Relaxed point defects in AgGa2MgZnNaS6 (C2)

Each is one defect in a periodic cell, named by the atoms that it adds and removes. Nearby atoms may have rearranged, and its site needn't be the most stable one. Unless it was free, the lattice is the bulk crystal's, which may come from another functional.

S in place of one Zn atom (Ag4Ga8Mg4Na4S25Zn3, charge +1, atomic moments summing to 0.7 μB), relaxed in r2SCAN:
48
Lattice="-2.9476 -8.0658 5.5612 2.9476 -8.0658 -5.5612 11.7072 0 0.001" pbc="T T T"
S 7.21 -8.27 -4.067
S 12.923 -8.184 -4.113
Ga 11.805 -6.737 -2.868
Mg 3.012 -4.212 -2.877
Ga 5.902 -6.984 -2.776
Na 2.856 -9.68 -2.721
Mg 8.77 -4.142 -2.744
Na 8.944 -9.564 -2.565
S 4.34 -13.614 -1.452
S 7.136 -5.483 -1.453
S 1.335 -5.394 -1.479
S 10.024 -13.683 -1.445
S 4.628 -8.254 -1.446
S 7.276 -11.069 -1.178
S 10.462 -7.743 -1.213
S 4.357 -2.95 -1.219
S 10.188 -2.915 -1.164
S 1.465 -11.235 -1.132
Ag 3.135 -6.722 -0.228
Ag 5.853 -15.123 -0.002
Ag 11.704 -15.048 -0.003
Ga 2.984 -12.384 0.005
Ga 8.719 -12.384 -0.011
Zn 5.852 -9.592 -0.005
S 11.704 -8.843 -0.003
Ga 5.853 -4.173 -0.004
Ga 11.706 -4.127 -0.002
Zn 2.994 -1.441 -0.002
Zn 8.709 -1.441 -0.007
Ag 8.569 -6.721 0.225
S 10.238 -11.234 1.127
S 4.429 -11.069 1.171
S 1.241 -7.745 1.207
S 1.516 -2.913 1.158
S 7.347 -2.948 1.212
S 1.679 -13.684 1.438
S 7.364 -13.613 1.446
S 7.076 -8.256 1.439
S 4.568 -5.482 1.447
S 10.369 -5.392 1.473
Na 2.759 -9.568 2.559
Na 8.85 -9.679 2.719
Mg 2.933 -4.141 2.737
Ga 5.802 -6.984 2.769
Ga -0.1 -6.736 2.86
Mg 8.691 -4.211 2.871
S 4.492 -8.27 4.059
S -1.219 -8.181 4.106

S in place of one Ga atom (Ag4Ga7Mg4Na4S25Zn4, charge +3), loosely relaxed in r2SCAN:
48
Lattice="-2.9476 -8.0658 5.5612 2.9476 -8.0658 -5.5612 11.7072 0 0.001" pbc="T T T"
S 12.995 -8.182 -4.202
S 7.122 -8.111 -4.189
Na 2.938 -9.579 -2.781
Na 8.793 -9.567 -2.789
Ga 11.738 -6.938 -2.838
Mg 2.943 -4.216 -2.784
Mg 8.791 -4.183 -2.782
Ga 5.851 -6.94 -2.731
S 10.059 -13.541 -1.462
S 1.335 -5.546 -1.484
S 4.592 -8.181 -1.365
S 10.466 -8.116 -1.386
S 7.177 -5.519 -1.445
S 4.273 -13.553 -1.342
S 1.431 -11.045 -1.177
S 7.277 -11.001 -1.152
S 4.383 -2.976 -1.217
S 10.208 -2.992 -1.158
Zn 11.48 -9.75 -0.222
Ga 0.075 -4.211 -0.109
Ag 5.925 -14.943 -0.05
Ag 11.632 -14.851 0.007
Ga 8.751 -12.28 0.005
Zn 5.874 -9.516 0.025
Ag 8.722 -6.894 0.029
Ag 3.012 -6.791 -0.004
Ga 5.889 -4.223 -0.006
Zn 8.764 -1.46 -0.02
Ga 2.867 -12.271 0.104
Zn 3.165 -1.694 0.23
S 4.428 -11.042 1.166
S 10.257 -11.037 1.22
S 1.5 -2.981 1.177
S 7.366 -2.95 1.154
S 10.369 -5.499 1.347
S 7.463 -13.583 1.44
S 1.604 -13.61 1.476
S 7.129 -8.199 1.453
S 1.072 -7.826 1.473
S 4.576 -5.475 1.468
Na 2.842 -9.513 2.672
Ga 5.846 -6.93 2.782
S -0.015 -6.78 2.759
Mg 2.969 -4.156 2.803
Mg 8.721 -4.16 2.771
Na 8.835 -9.526 2.894
S 4.568 -8.205 4.111
S -1.097 -7.814 4.053

S in place of one Ga atom (Ag4Ga7Mg4Na4S25Zn4, charge +1), relaxed in r2SCAN:
48
Lattice="-2.9476 -8.0658 5.5612 2.9476 -8.0658 -5.5612 11.7072 0 0.001" pbc="T T T"
S 13.022 -8.156 -4.198
S 7.094 -8.181 -4.134
Na 2.938 -9.602 -2.782
Na 8.793 -9.61 -2.786
Ga 5.824 -6.931 -2.757
Ga 11.762 -6.934 -2.803
Mg 2.943 -4.254 -2.784
Mg 8.795 -4.148 -2.782
S 10.092 -13.506 -1.472
S 7.144 -5.493 -1.497
S 4.564 -8.156 -1.366
S 10.488 -8.184 -1.431
S 1.314 -5.524 -1.437
S 10.227 -2.867 -1.251
S 4.404 -13.438 -1.234
S 1.446 -11.043 -1.153
S 4.351 -3.005 -1.21
S 7.287 -10.981 -1.112
Ag 11.713 -14.913 -0.061
Zn 11.58 -9.69 -0.119
Ag 8.742 -6.939 -0.084
Ga 11.671 -4.184 -0.082
Ga 8.76 -12.293 0.018
Zn 5.85 -9.484 0.043
Ga 5.876 -4.232 -0.018
Zn 8.788 -1.419 -0.044
Ag 5.89 -14.997 0.082
Ga 2.975 -12.243 0.081
Ag 2.92 -6.855 0.06
Zn 3.055 -1.614 0.108
S 1.485 -2.972 1.144
S 7.354 -2.925 1.11
S 10.287 -11.072 1.209
S 10.242 -5.389 1.234
S 4.413 -10.926 1.258
S 1.623 -13.59 1.429
S 1.069 -8.151 1.445
S 7.101 -8.105 1.41
S 7.499 -13.561 1.494
S 4.54 -5.441 1.472
Na 8.813 -9.506 2.722
Mg 8.767 -4.122 2.731
Na 2.881 -9.504 2.846
S 0.002 -7.008 2.766
Ga 5.844 -6.865 2.779
Mg 2.926 -4.111 2.83
S -1.079 -8.131 4.094
S 4.591 -8.1 4.155

S in place of one Ga atom (Ag4Ga7Mg4Na4S25Zn4, charge +2, atomic moments summing to 0.7 μB), relaxed in r2SCAN:
48
Lattice="-2.9476 -8.0658 5.5612 2.9476 -8.0658 -5.5612 11.7072 0 0.001" pbc="T T T"
S 7.099 -8.156 -4.158
S 13.012 -8.169 -4.206
Na 2.936 -9.586 -2.781
Na 8.793 -9.61 -2.797
Ga 11.756 -6.938 -2.823
Mg 2.943 -4.24 -2.786
Mg 8.79 -4.148 -2.78
Ga 5.827 -6.938 -2.746
S 10.074 -13.521 -1.468
S 1.321 -5.536 -1.459
S 7.154 -5.503 -1.484
S 4.58 -8.176 -1.363
S 10.473 -8.163 -1.431
S 4.388 -13.484 -1.229
S 1.441 -11.046 -1.166
S 4.36 -2.991 -1.209
S 10.225 -2.923 -1.204
S 7.283 -10.987 -1.124
Zn 11.544 -9.703 -0.158
Ag 8.705 -6.943 -0.07
Ga 11.715 -4.21 -0.088
Ag 11.676 -14.871 -0.025
Ga 8.762 -12.281 0.013
Zn 5.862 -9.501 0.046
Ag 2.966 -6.827 0.023
Ga 5.879 -4.232 -0.013
Zn 8.778 -1.44 -0.038
Ag 5.934 -14.984 0.063
Ga 2.937 -12.245 0.095
Zn 3.092 -1.656 0.168
S 7.371 -2.949 1.125
S 10.278 -11.051 1.214
S 4.408 -10.953 1.236
S 1.482 -2.987 1.167
S 10.278 -5.48 1.264
S 1.621 -13.595 1.449
S 7.116 -8.155 1.442
S 1.04 -8.003 1.411
S 7.486 -13.559 1.479
S 4.552 -5.456 1.472
S -0.001 -6.888 2.73
Na 2.83 -9.48 2.769
Na 8.84 -9.507 2.813
Ga 5.843 -6.896 2.781
Mg 8.75 -4.15 2.751
Mg 2.948 -4.131 2.829
S 4.577 -8.153 4.132
S -1.064 -7.949 4.059

Na in place of one S atom (Ag4Ga8Mg4Na5S23Zn4, charge +1), relaxed in r2SCAN:
48
Lattice="-2.9476 -8.0658 5.5612 2.9476 -8.0658 -5.5612 11.7072 0 0.001" pbc="T T T"
S 13.009 -8.151 -4.199
S 6.995 -8.128 -4.123
Na 8.788 -9.478 -2.86
Ga 11.725 -6.892 -2.87
Na 3.217 -9.257 -2.81
Ga 5.453 -7.142 -2.654
Mg 8.729 -4.315 -2.747
S 10.212 -13.609 -1.561
S 1.226 -5.324 -1.617
S 4.244 -13.578 -1.482
S 10.503 -8.113 -1.459
S 7.046 -5.559 -1.499
S 7.403 -11.146 -1.299
S 1.589 -10.868 -1.318
S 10.127 -2.926 -1.253
S 4.288 -3.023 -1.139
Ag 8.795 -6.812 -0.161
Ga 8.923 -12.384 -0.089
Ga 2.901 -12.292 -0.091
Zn 0.085 -9.482 -0.13
Ga 5.905 -4.21 -0.064
Ga 11.627 -4.132 -0.052
Ag 0.089 -14.995 -0.01
Zn 2.948 -1.428 -0.011
Zn 8.771 -1.428 -0.024
Ag 5.79 -15.032 0.08
Na 4.4 -8.072 0.081
Zn 6.354 -10.151 0.389
Ag 2.371 -6.179 0.363
S 10.335 -10.988 1.015
S 1.472 -2.953 1.147
S 7.356 -2.931 1.143
S 4.416 -11.005 1.175
S 7.038 -8.169 1.22
S 1.617 -13.48 1.352
S 7.497 -13.536 1.36
S 1.311 -8.162 1.391
S 4.58 -5.524 1.418
S 10.404 -5.498 1.396
Mg 0.03 -12.177 2.654
Na 8.774 -9.597 2.673
Mg 2.883 -4.21 2.727
Mg 8.858 -4.078 2.715
Ga -0.016 -6.917 2.755
Ga 5.881 -6.944 2.796
Na 2.866 -9.638 2.912
S -1.265 -8.212 4.07
S 4.575 -8.122 4.136

Na in place of one S atom (Ag4Ga8Mg4Na5S23Zn4, charge +3), loosely relaxed in r2SCAN:
48
Lattice="-2.9476 -8.0658 5.5612 2.9476 -8.0658 -5.5612 11.7072 0 0.001" pbc="T T T"
S 7.097 -8.069 -4.241
S 13.066 -8.131 -4.103
Na 8.793 -9.7 -3.041
Na 3.052 -9.8 -2.939
Ga 11.645 -7.008 -2.763
Ga 5.869 -6.869 -2.804
Mg 8.874 -4.088 -2.798
Mg 5.895 -12.047 -2.724
Mg 11.844 -12.244 -2.565
S 7.136 -5.386 -1.568
S 10.386 -8.289 -1.474
S 4.524 -8.097 -1.516
S 1.325 -5.615 -1.461
S 4.277 -13.396 -1.432
S 10.021 -13.494 -1.297
S 10.327 -2.812 -1.286
S 7.246 -10.768 -1.157
S 1.493 -10.899 -1.092
Na 3.756 -4.34 -0.855
Ag 9.131 -6.618 -0.172
Ga 0.099 -4.107 -0.181
Ag 0.074 -14.946 0.031
Ag 5.885 -14.845 -0.031
Ga 8.656 -12.088 -0.023
Zn 0.009 -9.459 0.043
Zn 5.783 -9.288 -0.023
Ga 3 -12.117 0.062
Zn 8.914 -1.546 0.068
Zn 2.465 -0.825 0.111
Ag 2.964 -7.128 0.169
Ga 6.666 -5.267 0.644
S 1.842 -2.938 0.821
S 4.518 -10.86 1.224
S 10.216 -10.946 1.159
S 7.519 -3.242 1.241
S 7.034 -7.575 1.3
S 10.562 -5.265 1.413
S 7.506 -13.519 1.463
S 1.659 -13.355 1.57
S 1.241 -8.2 1.551
S 4.505 -5.483 1.607
Mg -0.793 -13.105 1.85
Na 8.641 -9.34 2.49
Ga 0.084 -6.705 2.739
Na 2.836 -9.746 2.933
Ga 5.713 -6.897 3.078
S -1.418 -7.923 3.916
S 4.555 -8.314 4.309

Na in place of one S atom (Ag4Ga8Mg4Na5S23Zn4, charge -1), relaxed in r2SCAN:
48
Lattice="-2.9476 -8.0658 5.5612 2.9476 -8.0658 -5.5612 11.7072 0 0.001" pbc="T T T"
S 13.032 -7.899 -4.284
S 7.008 -8.212 -4.09
Na 3.015 -9.408 -3.026
Na 8.746 -9.644 -2.835
Ga 5.385 -7.125 -2.76
Ga 11.66 -6.977 -2.797
Mg 2.795 -4.57 -2.829
Mg 8.806 -4.211 -2.708
S 4.281 -13.503 -1.63
S 1.298 -10.725 -1.571
S 10.153 -13.554 -1.449
S 10.338 -8.173 -1.439
S 7.061 -5.63 -1.448
S 1.202 -5.617 -1.347
S 4.285 -3.061 -1.341
S 4.575 -8.463 -1.156
S 7.331 -11.059 -1.132
S 10.21 -2.924 -1.145
Ga 2.457 -12.393 -0.394
Zn 11.628 -9.563 -0.102
Ga 5.828 -4.251 -0.059
Zn 2.938 -1.414 -0.098
Ag 5.667 -14.935 0.045
Ga 8.802 -12.365 0
Ag 8.751 -6.9 0.04
Ga 11.67 -4.214 0.038
Zn 8.831 -1.297 -0.015
Ag 2.893 -7.045 0.05
Zn 5.977 -9.639 0.218
Ag 1.164 -14.31 0.78
S 7.311 -2.895 1.017
S 1.56 -2.966 1.076
S 4.526 -11.114 1.205
S 10.346 -11.149 1.187
S 1.106 -8.255 1.416
S 4.558 -5.495 1.426
S 7.442 -13.575 1.475
S 7.188 -8.176 1.541
S 10.359 -5.472 1.469
Na 2.734 -12.391 2.361
Na 3.032 -9.437 2.674
Mg 2.967 -4.117 2.741
Mg 8.646 -4.101 2.666
Ga -0.011 -6.889 2.79
Ga 5.888 -6.861 2.817
Na 8.952 -9.585 2.887
S 4.548 -8.028 4.19
S -1.318 -7.916 4.331

Na in place of one S atom (Ag4Ga8Mg4Na5S23Zn4, charge -3), relaxed in r2SCAN:
48
Lattice="-2.9476 -8.0658 5.5612 2.9476 -8.0658 -5.5612 11.7072 0 0.001" pbc="T T T"
S 7.362 -8.17 -4.42
S 12.951 -8.528 -4.3
Ga 5.464 -7.554 -3.218
Mg 3.143 -4.372 -2.949
Ga 12.019 -7.126 -2.815
Mg 11.685 -12.036 -2.651
Mg 5.824 -11.881 -2.687
Na 8.714 -9.392 -2.571
Mg 8.757 -4.461 -2.646
Na 3.173 -9.151 -2.471
S 2.336 -6.439 -2.038
S 4.253 -13.423 -1.519
S 10.202 -13.603 -1.408
S 10.573 -8.02 -1.305
S 7.003 -5.572 -1.341
S 4.363 -3.04 -1.267
S 1.488 -10.764 -1.164
S 10.073 -3.058 -1.205
S 7.421 -11.082 -0.99
Na 4.814 -7.116 -0.482
Zn 5.445 -9.795 -0.393
Zn 8.649 -1.564 -0.179
Ga 2.965 -12.171 -0.054
Zn 3.043 -1.489 -0.077
Ag 0.028 -15.249 0.038
Ag 5.988 -14.676 0.009
Ga 0.094 -4.313 0.023
Ga 5.887 -4.154 0.028
Ga 8.943 -12.338 0.087
Zn 0.059 -9.404 0.132
Ag 8.752 -6.775 0.128
Ag 2.126 -5.853 0.371
S 1.681 -13.563 1.093
S 4.491 -11.231 1.334
S 10.389 -11.01 1.299
S 6.874 -8.117 1.287
S 7.248 -2.836 1.265
S 1.553 -2.572 1.309
S 1.283 -7.983 1.508
S 7.735 -13.62 1.623
S 4.482 -5.323 1.559
S 10.212 -5.407 1.706
Na 2.953 -9.594 2.723
Na 8.554 -9.591 2.711
Ga 5.865 -6.848 2.8
Ga -0.106 -6.809 2.852
S -1.257 -8.287 4.059
S 4.527 -8.055 4.119

Na in place of one S atom (Ag4Ga8Mg4Na5S23Zn4, charge +2, atomic moments summing to 0.5 μB), loosely relaxed in r2SCAN:
48
Lattice="-2.9476 -8.0658 5.5612 2.9476 -8.0658 -5.5612 11.7072 0 0.001" pbc="T T T"
S 7.023 -8.159 -4.155
S 12.99 -8.148 -4.182
Na 3.207 -9.281 -2.868
Ga 11.705 -6.889 -2.858
Ga 5.723 -6.834 -2.902
Na 8.807 -9.502 -2.833
Mg 8.767 -4.276 -2.738
S 10.213 -13.617 -1.559
S 1.22 -5.334 -1.613
S 4.233 -13.598 -1.463
S 7.076 -5.539 -1.473
S 10.496 -8.114 -1.448
S 7.402 -11.165 -1.307
S 1.59 -10.841 -1.322
S 10.144 -2.915 -1.23
S 4.278 -3.023 -1.138
Ga 8.922 -12.392 -0.087
Ga 2.923 -12.246 -0.134
Zn 0.078 -9.47 -0.114
Ag 8.817 -6.856 -0.095
Ag 0.048 -15.045 -0.024
Ag 5.831 -14.999 0.031
Ga 5.863 -4.196 -0.027
Ga 11.626 -4.146 -0.039
Zn 2.893 -1.465 -0.032
Zn 8.769 -1.433 -0.013
Na 4.342 -8.136 0.218
Zn 6.364 -10.182 0.387
Ag 2.339 -6.188 0.372
S 10.328 -10.988 1.012
S 7.349 -2.943 1.139
S 4.412 -11.007 1.179
S 7.006 -8.172 1.186
S 1.489 -2.985 1.165
S 1.577 -13.441 1.307
S 7.488 -13.531 1.367
S 1.308 -8.173 1.413
S 4.57 -5.555 1.405
S 10.401 -5.498 1.414
Mg -0.015 -12.146 2.678
Na 8.754 -9.586 2.656
Mg 2.892 -4.253 2.744
Mg 8.85 -4.076 2.723
Ga 5.891 -6.952 2.803
Ga -0.029 -6.93 2.763
Na 2.863 -9.654 2.929
S -1.284 -8.221 4.079
S 4.582 -8.143 4.129

Na in place of one S atom (Ag4Ga8Mg4Na5S23Zn4, charge -2, atomic moments summing to 0.5 μB), relaxed in r2SCAN:
48
Lattice="-2.9476 -8.0658 5.5612 2.9476 -8.0658 -5.5612 11.7072 0 0.001" pbc="T T T"
S 12.95 -8.498 -4.355
S 7.341 -8.13 -4.381
Ga 5.58 -7.455 -3.055
Mg 3.086 -4.339 -2.962
Ga 11.985 -7.112 -2.886
Mg 5.786 -12.005 -2.78
Mg 11.694 -12.046 -2.666
Na 8.763 -9.432 -2.653
Mg 8.814 -4.441 -2.623
Na 3.075 -9.029 -2.44
S 2.276 -6.404 -2.073
S 4.257 -13.475 -1.518
S 10.134 -13.568 -1.438
S 10.575 -8.035 -1.366
S 7.005 -5.547 -1.384
S 1.519 -10.803 -1.156
S 4.274 -3.053 -1.21
S 10.202 -3.11 -1.17
S 7.345 -11.055 -1.084
Na 4.738 -7.135 -0.442
Zn 8.712 -1.622 -0.208
Ag 6.011 -14.774 -0.07
Ga 2.972 -12.234 -0.056
Ag 11.705 -15.149 -0.002
Ga 8.869 -12.317 0.048
Zn 5.75 -9.754 0.015
Ag 8.823 -6.705 -0.011
Ga 5.866 -4.155 0.007
Zn 3.006 -1.444 -0.016
Zn 0.047 -9.418 0.083
Ga 0.208 -4.21 0.221
Ag 2.032 -5.919 0.34
S 1.694 -13.578 1.164
S 10.341 -11.006 1.22
S 7.274 -2.87 1.216
S 4.493 -11.211 1.327
S 6.966 -8.091 1.268
S 7.677 -13.619 1.546
S 1.261 -8.038 1.499
S 4.482 -5.372 1.53
S 1.513 -2.441 1.456
S 10.211 -5.426 1.7
Na 8.604 -9.592 2.737
Na 2.872 -9.66 2.76
Ga 5.84 -6.864 2.788
Ga -0.121 -6.846 2.838
S -1.274 -8.274 4.095
S 4.555 -8.154 4.059

Ag in place of one S atom (Ag5Ga8Mg4Na4S23Zn4, charge +1), relaxed in r2SCAN:
48
Lattice="-2.9476 -8.0658 5.5612 2.9476 -8.0658 -5.5612 11.7072 0 0.001" pbc="T T T"
S 7.016 -8.115 -4.2
S 13.072 -8.218 -4.055
Ga 5.634 -6.956 -2.852
Na 8.715 -9.505 -2.819
Ga 11.749 -6.914 -2.802
Mg 8.822 -4.259 -2.759
Mg 2.925 -4.12 -2.832
Na 3.275 -9.189 -2.43
S 4.205 -13.613 -1.505
S 10.148 -13.597 -1.531
S 10.466 -8.152 -1.452
S 7.097 -5.456 -1.504
S 1.266 -5.393 -1.489
S 7.301 -11.159 -1.283
S 1.523 -10.936 -1.279
S 10.169 -2.928 -1.191
S 4.289 -2.962 -1.147
Ag 5.181 -7.563 -0.508
Ga 8.839 -12.371 -0.062
Ga 2.886 -12.321 -0.095
Zn 11.726 -9.537 -0.098
Ag 8.8 -6.821 -0.146
Ag 5.822 -14.99 -0.004
Ag 11.684 -15.048 -0.014
Ga 5.89 -4.137 -0.048
Ga 11.669 -4.133 0.02
Zn 2.855 -1.433 -0.023
Zn 8.832 -1.421 0.052
Zn 6.032 -9.981 0.174
Ag 2.626 -6.645 0.193
S 10.287 -11.034 1.057
S 4.386 -11.126 1.199
S 6.998 -8.166 1.25
S 1.418 -2.86 1.236
S 7.344 -2.907 1.182
S 7.509 -13.587 1.405
S 1.539 -13.505 1.351
S 1.219 -8.24 1.419
S 4.571 -5.532 1.393
S 10.383 -5.5 1.409
Na 8.72 -9.624 2.655
Ga -0.067 -6.948 2.743
Mg 2.832 -4.237 2.681
Mg 8.818 -4.112 2.734
Na 2.923 -9.613 2.829
Ga 5.834 -6.935 2.812
S -1.344 -8.209 4.072
S 4.608 -8.165 4.182

Ag in place of one S atom (Ag5Ga8Mg4Na4S23Zn4, charge +3), loosely relaxed in r2SCAN:
48
Lattice="-2.9476 -8.0658 5.5612 2.9476 -8.0658 -5.5612 11.7072 0 0.001" pbc="T T T"
S 6.988 -8.228 -4.09
S 13.055 -8.212 -4.085
Ga 6.093 -6.455 -3.267
Ga 11.747 -6.936 -2.802
Na 8.763 -9.598 -2.731
Mg 8.893 -4.29 -2.726
Na 3.219 -9.324 -2.649
S 10.131 -13.597 -1.552
S 10.462 -8.16 -1.455
S 1.287 -5.436 -1.497
S 4.182 -13.654 -1.445
S 7.073 -5.514 -1.441
S 1.507 -10.888 -1.297
S 7.262 -11.186 -1.25
S 4.292 -2.902 -1.188
S 10.185 -2.941 -1.192
Ag 5.313 -7.213 -0.496
Ga 2.875 -12.253 -0.171
Ag 11.622 -15.075 -0.077
Ga 8.828 -12.398 -0.058
Zn 11.702 -9.519 -0.079
Zn 2.788 -1.462 -0.069
Ag 8.884 -6.967 0.029
Ga 11.671 -4.177 0.003
Ga 5.803 -4.035 0.005
Zn 8.836 -1.425 0.031
Ag 5.795 -15.018 0.059
Zn 6.09 -10.126 0.343
Ag 2.592 -6.592 0.279
S 10.274 -11.048 1.042
S 6.924 -8.195 1.2
S 1.464 -2.942 1.206
S 7.35 -2.911 1.155
S 1.489 -13.47 1.296
S 4.365 -11.21 1.261
S 7.502 -13.621 1.409
S 1.202 -8.241 1.431
S 4.54 -5.515 1.4
S 10.384 -5.493 1.432
Na 8.708 -9.617 2.628
Mg 2.798 -4.275 2.749
Mg 8.81 -4.111 2.734
Mg -0.078 -12.138 2.752
Na 2.944 -9.585 2.785
Ga -0.084 -6.957 2.752
Ga 5.807 -6.946 2.841
S -1.371 -8.212 4.077
S 4.58 -8.171 4.2

Ag in place of one S atom (Ag5Ga8Mg4Na4S23Zn4, charge -1), loosely relaxed in r2SCAN:
48
Lattice="-2.9476 -8.0658 5.5612 2.9476 -8.0658 -5.5612 11.7072 0 0.001" pbc="T T T"
S 12.877 -8.23 -4.117
S 6.885 -7.979 -4.083
Na 3.179 -9.341 -2.911
Mg 3.262 -4.579 -2.923
Mg 11.762 -12.031 -2.811
Na 8.683 -9.401 -2.849
Ga 11.678 -6.89 -2.753
Mg 8.741 -4.299 -2.74
Ga 5.379 -6.861 -2.394
S 4.356 -13.424 -1.594
S 10.086 -13.435 -1.559
S 1.323 -5.503 -1.472
S 1.483 -10.696 -1.389
S 10.388 -8.099 -1.374
S 7.092 -5.555 -1.349
S 4.344 -2.992 -1.255
S 10.179 -2.966 -1.204
S 7.373 -10.959 -1.112
S 4.616 -8.403 -0.981
Ag 11.246 -15.246 -0.302
Ga 2.76 -12.208 -0.075
Zn 11.71 -9.5 -0.061
Zn 8.711 -1.43 -0.089
Ag 5.71 -14.944 0.023
Ga 8.849 -12.253 0.028
Ag 2.827 -6.956 0.039
Ga 0.016 -4.193 -0.031
Ga 5.855 -4.171 -0.015
Zn 2.997 -1.409 -0.036
Ag 8.741 -6.889 0.104
Zn 5.994 -9.658 0.321
Ag 1.795 -14.221 0.929
S 1.559 -2.924 1.082
S 7.297 -2.849 1.149
S 10.491 -11.177 1.178
S 4.483 -11.135 1.247
S 7.495 -13.557 1.43
S 4.548 -5.464 1.415
S 1.147 -8.173 1.477
S 10.396 -5.394 1.453
S 7.246 -8.201 1.635
Na 2.959 -9.58 2.714
Mg 3.012 -4.068 2.749
Ga 5.839 -6.864 2.755
Ga 0.046 -6.742 2.787
Na 9.046 -9.706 2.873
S 4.534 -8.051 4.146
S -1.246 -7.922 4.267

Ag in place of one S atom (Ag5Ga8Mg4Na4S23Zn4, charge -3), relaxed in r2SCAN:
48
Lattice="-2.9476 -8.0658 5.5612 2.9476 -8.0658 -5.5612 11.7072 0 0.001" pbc="T T T"
S 12.848 -8.342 -4.354
S 7.373 -8.141 -4.393
Ga 5.521 -7.329 -3.33
Na 3.083 -9.583 -3.144
Mg 3.105 -4.292 -2.916
Ga 12.002 -7.006 -2.776
Mg 5.942 -12.109 -2.704
Mg 11.662 -12.021 -2.705
Mg 8.689 -4.395 -2.669
Na 8.73 -9.476 -2.633
S 2.185 -6.207 -1.797
S 4.208 -13.442 -1.512
S 6.991 -5.695 -1.474
S 10.104 -13.433 -1.378
S 10.525 -8.016 -1.381
S 1.488 -10.697 -1.253
Ag 4.215 -7.864 -1.317
S 4.467 -2.999 -1.335
S 9.892 -2.975 -1.206
S 7.234 -10.92 -0.982
Ga 11.71 -4.601 -0.254
Zn 8.532 -1.467 -0.201
Ga 2.951 -12.084 -0.123
Ga 5.912 -4.256 -0.096
Ag 11.626 -15.025 0.031
Ag 5.969 -14.625 0.009
Zn -0.02 -9.41 0.035
Zn 3.116 -1.572 -0.016
Ga 8.772 -12.198 0.079
Ag 8.751 -6.751 0.054
Zn 5.529 -9.284 0.187
Ag 2.838 -6.808 0.694
S 1.659 -13.429 1.092
S 1.746 -3.051 1.1
S 4.498 -11.176 1.246
S 10.337 -10.981 1.237
S 7.22 -2.884 1.192
S 7.163 -8.135 1.53
S 4.646 -5.362 1.547
S 7.665 -13.527 1.618
S 1.048 -8.134 1.629
S 10.171 -5.468 1.741
Na 2.996 -9.54 2.623
Ga 5.931 -6.823 2.817
Na 8.698 -9.711 2.953
Ga -0.229 -6.842 2.956
S 4.469 -7.96 4.064
S -1.286 -8.262 4.311

Ag in place of one S atom (Ag5Ga8Mg4Na4S23Zn4, charge +2, atomic moments summing to 0.6 μB), relaxed in r2SCAN:
48
Lattice="-2.9476 -8.0658 5.5612 2.9476 -8.0658 -5.5612 11.7072 0 0.001" pbc="T T T"
S 7.012 -8.128 -4.174
S 13.072 -8.216 -4.059
Ga 5.798 -6.735 -2.97
Na 8.727 -9.526 -2.789
Ga 11.749 -6.922 -2.801
Mg 8.849 -4.262 -2.76
Mg 2.89 -4.08 -2.812
Na 3.255 -9.238 -2.5
S 4.19 -13.642 -1.473
S 10.134 -13.612 -1.539
S 10.467 -8.158 -1.454
S 7.103 -5.452 -1.453
S 1.278 -5.411 -1.487
S 7.287 -11.176 -1.286
S 1.516 -10.929 -1.279
S 10.174 -2.939 -1.186
S 4.283 -2.934 -1.141
Ag 5.25 -7.46 -0.568
Ga 8.835 -12.382 -0.065
Ga 2.886 -12.298 -0.114
Zn 11.717 -9.535 -0.093
Ag 8.852 -6.842 -0.101
Ag 11.665 -15.061 -0.036
Ag 5.83 -14.987 -0.023
Ga 11.67 -4.154 0.018
Ga 5.855 -4.091 -0.01
Zn 2.813 -1.446 -0.025
Zn 8.844 -1.433 0.059
Zn 6.063 -10.039 0.23
Ag 2.62 -6.634 0.226
S 10.275 -11.034 1.048
S 4.378 -11.143 1.218
S 6.97 -8.167 1.195
S 1.43 -2.892 1.24
S 7.344 -2.905 1.188
S 1.503 -13.473 1.341
S 7.506 -13.602 1.402
S 1.214 -8.247 1.423
S 4.557 -5.545 1.379
S 10.386 -5.496 1.429
Na 8.699 -9.622 2.637
Ga -0.078 -6.965 2.747
Mg 2.818 -4.269 2.705
Mg 8.809 -4.118 2.744
Na 2.921 -9.612 2.824
Ga 5.824 -6.949 2.809
S -1.362 -8.222 4.073
S 4.613 -8.189 4.184

Ag in place of one Mg atom (Ag5Ga8Mg3Na4S24Zn4, charge -1), relaxed in r2SCAN:
48
Lattice="-2.9476 -8.0658 5.5612 2.9476 -8.0658 -5.5612 11.7072 0 0.001" pbc="T T T"
S 7.142 -8.136 -4.121
S 12.969 -8.131 -4.141
Na 2.938 -9.582 -2.782
Na 8.789 -9.614 -2.788
Ga 5.861 -6.857 -2.802
Ga 11.721 -6.861 -2.765
Mg 8.79 -4.164 -2.783
Ag 2.929 -4.081 -2.78
S 4.248 -13.569 -1.481
S 10.072 -13.568 -1.456
S 4.614 -8.128 -1.425
S 10.434 -8.138 -1.449
S 1.263 -5.491 -1.416
S 7.16 -5.461 -1.44
S 1.43 -11.018 -1.159
S 7.222 -11.031 -1.218
S 10.173 -2.962 -1.145
S 4.414 -2.894 -1.072
Ag 0.011 -14.963 0.012
Ag 5.864 -14.982 0.003
Ga 2.94 -12.3 -0.005
Ga 8.76 -12.241 -0.038
Zn 5.859 -9.489 -0.029
Zn 11.666 -9.495 -0.025
Ag 2.92 -6.904 -0.008
Ag 8.77 -6.916 -0.004
Ga 5.872 -4.175 0.033
Ga 11.693 -4.237 0
Zn 2.963 -1.434 0.019
Zn 8.776 -1.425 0.024
S 4.46 -11.025 1.14
S 10.218 -10.958 1.067
S 1.494 -2.955 1.156
S 7.413 -2.967 1.212
S 1.662 -13.548 1.415
S 7.474 -13.527 1.437
S 1.233 -8.159 1.392
S 7.116 -8.185 1.428
S 4.564 -5.503 1.454
S 10.384 -5.503 1.477
Na 2.886 -9.637 2.746
Mg 2.898 -4.191 2.731
Na 8.801 -9.638 2.814
Ga -0.012 -6.923 2.779
Ga 5.844 -6.924 2.78
Mg 8.788 -4.19 2.826
S 4.571 -8.185 4.13
S -1.257 -8.158 4.168
